Relaxed structures: Fm-3m Ag(100) on Pm-3m Sc3InN(100)

5 cells of Ag(100) on 2 of Sc3InN(100), with [031] along [011]; the film is strained by −2.4% and −2.4% in the plane and +3.3% along its normal. The learned potential PET-MAD placed the film on the substrate, for up to three pairs of terminations. DFT then relaxed up to 6 Å on each side of the interface, with the rest of the substrate held and the rest of the film rigid, and the same atoms of each slab alone.

The interface (Ag30In6N6Sc18), relaxed in r2SCAN+rVV10:
60
Lattice="4.453 4.453 0 -4.453 4.453 0 0 0 38.4" pbc="T T F"
Sc -2.225 2.226 7.111
Sc -2.225 6.679 7.111
In -0.001 4.449 7.197
In -0.001 8.902 7.197
Sc 0.002 2.224 9.277
Sc -2.224 4.449 9.279
Sc 2.229 4.449 9.279
N -2.227 6.675 9.292
Sc 0.002 6.677 9.277
N 2.226 6.675 9.292
Sc -2.224 2.228 11.503
In 0 4.45 11.54
Sc -2.224 6.681 11.503
In 0 8.903 11.54
N -2.227 2.226 13.724
Sc 0 2.227 13.724
N 2.227 2.226 13.724
Sc -2.226 4.453 13.724
Sc 2.226 4.453 13.724
Sc 0 6.679 13.724
In 0 0 15.924
In -0.001 4.453 15.924
Sc -2.226 2.227 15.956
Sc 2.225 2.226 15.988
N 2.226 6.677 18.018
N 2.224 2.225 18.103
Sc 1.868 4.462 18.35
Sc -0.013 1.868 18.355
Sc -1.87 4.447 18.355
Sc 0.013 7.036 18.35
Ag 2.208 2.224 20.703
Ag -0.479 3.182 20.796
Ag -3.211 3.992 20.786
Ag 3.169 4.908 20.797
Ag 0.437 5.707 20.787
Ag 0.433 1.363 22.905
Ag 1.346 3.996 22.905
Ag -1.389 4.902 22.903
Ag 2.203 6.676 22.863
Ag -0.473 7.533 22.902
Ag 2.205 2.223 25.033
Ag -0.475 3.122 24.995
Ag -3.148 3.996 24.995
Ag 3.105 4.902 24.994
Ag 0.431 5.776 24.995
Ag 0.423 1.332 27.11
Ag 1.314 4.003 27.11
Ag -1.358 4.894 27.11
Ag 2.205 6.675 27.11
Ag -0.467 7.566 27.11
Ag 2.2 2.218 29.224
Ag -0.472 3.108 29.224
Ag -3.144 3.999 29.224
Ag 3.09 4.89 29.224
Ag 0.419 5.78 29.224
Ag 0.418 1.329 31.304
Ag 1.309 4 31.304
Ag -1.363 4.891 31.304
Ag 2.199 6.672 31.304
Ag -0.472 7.563 31.304

The strained slab of Fm-3m Ag(100) alone (Ag30), relaxed in r2SCAN+rVV10:
30
Lattice="4.453 4.453 0 -4.453 4.453 0 0 0 24" pbc="T T F"
Ag 2.2 2.223 6.752
Ag -0.471 3.114 6.752
Ag -3.143 4.004 6.752
Ag 3.091 4.895 6.752
Ag 0.419 5.786 6.752
Ag 0.419 1.332 8.833
Ag 1.31 4.004 8.833
Ag -1.362 4.894 8.833
Ag 2.201 6.675 8.833
Ag -0.471 7.566 8.833
Ag 2.202 2.223 10.946
Ag -0.47 3.113 10.946
Ag -3.142 4.004 10.946
Ag 3.093 4.894 10.946
Ag 0.421 5.785 10.946
Ag 0.422 1.332 13.054
Ag 1.313 4.004 13.054
Ag -1.359 4.895 13.054
Ag 2.203 6.676 13.054
Ag -0.469 7.566 13.054
Ag 2.198 2.219 15.168
Ag -0.474 3.109 15.168
Ag -3.145 4 15.168
Ag 3.089 4.89 15.168
Ag 0.417 5.781 15.168
Ag 0.417 1.329 17.248
Ag 1.307 4.001 17.248
Ag -1.365 4.892 17.248
Ag 2.198 6.673 17.248
Ag -0.474 7.563 17.248

The interface (Ag30In6N6Sc18), relaxed in r2SCAN+rVV10:
60
Lattice="4.453 4.453 0 -4.453 4.453 0 0 0 38.4" pbc="T T F"
Sc -0.001 2.221 7.149
Sc -2.226 4.449 7.149
Sc 2.227 4.449 7.149
Sc -0.001 6.674 7.149
N -2.227 6.672 7.256
N 2.226 6.672 7.256
Sc -2.224 2.228 9.439
In -4.451 4.45 9.413
In 0.002 4.45 9.413
Sc -2.224 6.681 9.439
N -2.227 2.226 11.66
Sc 0 2.227 11.66
N 2.227 2.226 11.66
Sc -2.226 4.453 11.66
Sc 2.226 4.453 11.66
Sc 0 6.679 11.66
Sc -2.227 2.226 13.883
Sc 2.227 2.226 13.886
In 0 4.453 13.869
In 4.453 4.452 13.869
N -2.226 2.226 16.094
Sc 0.002 2.193 16.104
Sc 2.195 4.45 16.106
Sc -2.194 4.454 16.104
N -2.227 6.678 16.103
Sc -0.002 6.71 16.106
In 4.449 4.449 18.193
In 0.005 4.453 18.193
Sc -2.224 2.23 18.321
Sc -2.229 6.671 18.356
Ag -1.381 4.811 20.649
Ag -0.389 7.487 20.646
Ag 0.403 1.344 20.661
Ag 1.382 4.019 20.658
Ag 2.232 6.637 21.035
Ag -2.22 6.641 22.744
Ag -0.395 3.087 22.88
Ag -3.119 4.013 22.879
Ag 3.132 4.811 22.881
Ag 0.404 5.742 22.88
Ag 0.456 1.302 24.962
Ag 1.348 3.963 24.963
Ag -1.338 4.862 24.963
Ag 2.233 6.639 24.959
Ag -0.444 7.522 24.964
Ag -0.439 3.076 27.068
Ag -3.111 3.967 27.068
Ag 3.123 4.858 27.068
Ag 0.452 5.748 27.068
Ag -2.22 6.639 27.068
Ag 0.447 1.291 29.182
Ag 1.337 3.963 29.182
Ag -1.335 4.853 29.182
Ag 2.228 6.635 29.182
Ag -0.444 7.525 29.182
Ag -0.444 3.073 31.263
Ag -3.116 3.964 31.263
Ag 3.118 4.855 31.263
Ag 0.446 5.745 31.263
Ag -2.226 6.636 31.263
